Relaxed structures: TiN(001) on TaN-ended TaN(0001) (ε-TaN structure)

The metal film is strained to fit the substrate, and the learned potential PET-MAD placed it. DFT then relaxed the substrate's upper half and the film's two nearest planes, with the rest of the film rigid.

The strained film alone (48 N and 48 Ti atoms), relaxed in r2SCAN+rVV10:
96
Lattice="7.7835 4.4938 0 -10.378 8.9876 0 0 0 26.7254" pbc="T T F"
N 2.194 1.324 14.845
N 3.065 4.324 14.842
N 0.021 5.068 14.842
N 0.901 8.072 14.842
N -2.135 8.819 14.844
N -1.27 11.818 14.848
N -0.793 2.107 14.859
N 6.065 3.572 14.854
N -2.947 5.848 14.859
N -6.051 6.55 14.858
N 3.868 7.288 14.863
N -5.145 9.569 14.853
Ti 0.289 0.262 14.99
Ti 4.121 2.405 14.994
Ti 1.152 3.208 14.997
Ti -1.798 4.012 14.981
Ti -5.046 4.636 14.984
Ti 4.902 5.382 14.984
Ti 1.948 6.18 15.003
Ti -1.023 6.972 14.998
Ti -3.997 7.735 14.982
Ti -7.131 8.394 14.991
Ti -0.226 9.936 14.998
Ti -3.207 10.732 14.99
N 0.246 0.212 16.931
N 4.134 2.441 16.933
N 1.12 3.201 16.936
N -1.909 3.953 16.927
N -4.947 4.694 16.926
N 4.995 5.445 16.924
N 1.969 6.191 16.936
N -1.045 6.951 16.936
N -4.071 7.693 16.926
N -7.104 8.435 16.929
N -0.194 9.941 16.935
N -3.21 10.699 16.933
Ti 2.195 1.321 16.976
Ti -0.86 2.069 16.962
Ti 6.087 3.585 16.965
Ti 3.07 4.324 16.98
Ti 0.016 5.063 16.982
Ti -3.023 5.804 16.955
Ti -5.993 6.579 16.963
Ti 3.95 7.337 16.957
Ti 0.908 8.078 16.981
Ti -2.152 8.815 16.976
Ti -5.155 9.559 16.971
Ti -1.275 11.819 16.975
Ti 0.246 0.204 19.027
N 2.192 1.327 19.027
N -0.835 2.076 19.027
Ti 4.138 2.451 19.027
Ti 1.111 3.2 19.027
N 6.084 3.574 19.027
Ti -1.916 3.949 19.027
N 3.057 4.323 19.027
Ti -4.943 4.698 19.027
N 0.03 5.072 19.027
Ti 5.003 5.447 19.027
N -2.997 5.821 19.027
Ti 1.976 6.196 19.027
N -6.024 6.57 19.027
Ti -1.051 6.945 19.027
N 3.922 7.319 19.027
Ti -4.078 7.694 19.027
N 0.895 8.068 19.027
Ti -7.105 8.443 19.027
N -2.132 8.817 19.027
N -5.159 9.566 19.027
Ti -0.186 9.941 19.027
Ti -3.213 10.69 19.027
N -1.267 11.813 19.027
N 0.246 0.204 21.14
Ti 2.192 1.327 21.14
Ti -0.835 2.076 21.14
N 4.138 2.451 21.14
N 1.111 3.2 21.14
Ti 6.084 3.574 21.14
N -1.916 3.949 21.14
Ti 3.057 4.323 21.14
N -4.943 4.698 21.14
Ti 0.03 5.072 21.14
N 5.003 5.447 21.14
Ti -2.997 5.821 21.14
N 1.976 6.196 21.14
Ti -6.024 6.57 21.14
N -1.051 6.945 21.14
Ti 3.922 7.319 21.14
N -4.078 7.694 21.14
Ti 0.895 8.068 21.14
N -7.105 8.443 21.14
Ti -2.132 8.817 21.14
Ti -5.159 9.566 21.14
N -0.186 9.941 21.14
N -3.213 10.69 21.14
Ti -1.267 11.813 21.14

The substrate's slab alone (45 N and 45 Ta atoms), relaxed in r2SCAN+rVV10:
90
Lattice="7.7835 4.4938 0 -10.378 8.9876 0 0 0 26.7254" pbc="T T F"
Ta 2.595 1.499 5.5
Ta -0.002 2.997 5.5
Ta 5.187 2.997 5.5
Ta -5.189 5.993 5.5
Ta 0 5.993 5.5
Ta 5.189 5.993 5.5
Ta -7.786 7.49 5.5
Ta -2.597 7.49 5.5
Ta 2.592 7.49 5.5
Ta -2.594 10.487 5.5
Ta 0 0.001 6.877
N -1.014 1.757 6.923
N 1.579 2.737 6.92
Ta -2.595 4.495 6.877
N -0.566 4.495 6.921
Ta 2.594 4.495 6.877
N 4.623 4.495 6.921
N -3.609 6.251 6.923
N 1.58 6.251 6.923
N -6.204 7.231 6.92
N -1.015 7.231 6.92
N 4.174 7.231 6.92
N -8.35 8.988 6.921
Ta -5.189 8.988 6.877
N -3.161 8.988 6.921
Ta 0 8.988 6.877
N 2.028 8.988 6.921
N -6.204 10.745 6.923
N -1.014 10.745 6.923
N -3.61 11.725 6.92
Ta 2.595 1.498 8.369
Ta 0 2.996 8.369
Ta 5.189 2.996 8.369
Ta -5.189 5.992 8.369
Ta 0 5.992 8.369
Ta 5.189 5.992 8.369
Ta -7.784 7.49 8.369
Ta -2.595 7.49 8.369
Ta 2.594 7.49 8.369
Ta -2.595 10.486 8.369
Ta -2.596 4.493 9.749
Ta 2.593 4.493 9.749
Ta 7.782 4.493 9.749
Ta -5.19 8.987 9.749
Ta -0.001 8.987 9.749
N -1.015 1.756 9.811
N 1.579 2.736 9.812
N -0.567 4.493 9.812
N 4.622 4.493 9.812
N -3.609 6.25 9.811
N 1.58 6.25 9.811
N -6.204 7.23 9.812
N -1.015 7.23 9.812
N 4.174 7.23 9.812
N -8.351 8.987 9.812
N -3.162 8.987 9.812
N 2.027 8.987 9.812
N -6.204 10.743 9.811
N -1.015 10.743 9.811
N -3.61 11.724 9.812
Ta 2.592 1.497 11.384
Ta -0.002 2.995 11.384
Ta 5.187 2.995 11.384
Ta -5.192 5.991 11.384
Ta -0.003 5.991 11.384
Ta 5.186 5.991 11.384
Ta -7.786 7.489 11.384
Ta -2.597 7.489 11.384
Ta 2.592 7.489 11.384
Ta -2.597 10.484 11.384
N -0.968 1.67 12.567
N 1.627 2.821 12.568
Ta -2.598 4.493 12.565
N -0.669 4.492 12.567
Ta 2.591 4.493 12.565
N 4.52 4.492 12.567
Ta 7.78 4.493 12.565
N -3.562 6.164 12.567
N 1.627 6.164 12.567
N -6.156 7.315 12.568
N -0.967 7.315 12.568
N 4.222 7.315 12.568
N -8.452 8.986 12.567
Ta -5.192 8.987 12.565
N -3.263 8.986 12.567
Ta -0.003 8.987 12.565
N 1.926 8.986 12.567
N -6.157 10.658 12.567
N -0.968 10.658 12.567
N -3.562 11.809 12.568

The strained film alone (48 N and 48 Ti atoms), relaxed in r2SCAN+rVV10:
96
Lattice="7.7835 4.4938 0 -10.378 8.9876 0 0 0 26.7254" pbc="T T F"
N 2.431 1.445 14.931
N -0.596 2.193 14.931
N 6.323 3.692 14.931
N 3.296 4.44 14.931
N 0.269 5.189 14.931
N -2.758 5.938 14.931
N -5.785 6.687 14.931
N 4.161 7.436 14.931
N 1.134 8.185 14.931
N -1.893 8.934 14.931
N -4.92 9.683 14.931
N -1.028 11.93 14.931
Ti 0.485 0.321 15.072
Ti 4.377 2.568 15.072
Ti 1.35 3.317 15.072
Ti -1.677 4.066 15.072
Ti -4.704 4.815 15.072
Ti 5.242 5.564 15.072
Ti 2.215 6.313 15.072
Ti -0.812 7.062 15.072
Ti -3.839 7.811 15.072
Ti -6.866 8.559 15.072
Ti 0.052 10.057 15.072
Ti -2.974 10.806 15.072
N 0.485 0.321 17.013
Ti 2.431 1.444 17.05
Ti -0.596 2.193 17.05
N 4.377 2.568 17.013
N 1.35 3.317 17.013
Ti 6.322 3.691 17.05
N -1.677 4.066 17.013
Ti 3.296 4.44 17.05
N -4.704 4.815 17.013
Ti 0.269 5.189 17.05
N 5.242 5.564 17.013
Ti -2.758 5.938 17.05
N 2.215 6.313 17.013
Ti -5.785 6.687 17.05
N -0.812 7.062 17.013
Ti 4.16 7.436 17.05
N -3.839 7.81 17.013
Ti 1.133 8.185 17.05
N -6.866 8.559 17.013
Ti -1.894 8.934 17.05
Ti -4.92 9.683 17.05
N 0.053 10.057 17.013
N -2.974 10.806 17.013
Ti -1.029 11.93 17.05
Ti 0.484 0.321 19.108
N 2.43 1.444 19.108
N -0.597 2.193 19.108
Ti 4.376 2.567 19.108
Ti 1.349 3.316 19.108
N 6.322 3.691 19.108
Ti -1.678 4.065 19.108
N 3.295 4.44 19.108
Ti -4.705 4.814 19.108
N 0.268 5.189 19.108
Ti 5.241 5.563 19.108
N -2.759 5.938 19.108
Ti 2.214 6.312 19.108
N -5.786 6.687 19.108
Ti -0.813 7.061 19.108
N 4.16 7.436 19.108
Ti -3.84 7.81 19.108
N 1.133 8.185 19.108
Ti -6.867 8.559 19.108
N -1.894 8.934 19.108
N -4.921 9.683 19.108
Ti 0.052 10.057 19.108
Ti -2.975 10.806 19.108
N -1.029 11.93 19.108
N 0.484 0.321 21.22
Ti 2.43 1.444 21.22
Ti -0.597 2.193 21.22
N 4.376 2.567 21.22
N 1.349 3.316 21.22
Ti 6.322 3.691 21.22
N -1.678 4.065 21.22
Ti 3.295 4.44 21.22
N -4.705 4.814 21.22
Ti 0.268 5.189 21.22
N 5.241 5.563 21.22
Ti -2.759 5.938 21.22
N 2.214 6.312 21.22
Ti -5.786 6.687 21.22
N -0.813 7.061 21.22
Ti 4.16 7.436 21.22
N -3.84 7.81 21.22
Ti 1.133 8.185 21.22
N -6.867 8.559 21.22
Ti -1.894 8.934 21.22
Ti -4.921 9.683 21.22
N 0.052 10.057 21.22
N -2.975 10.806 21.22
Ti -1.029 11.93 21.22
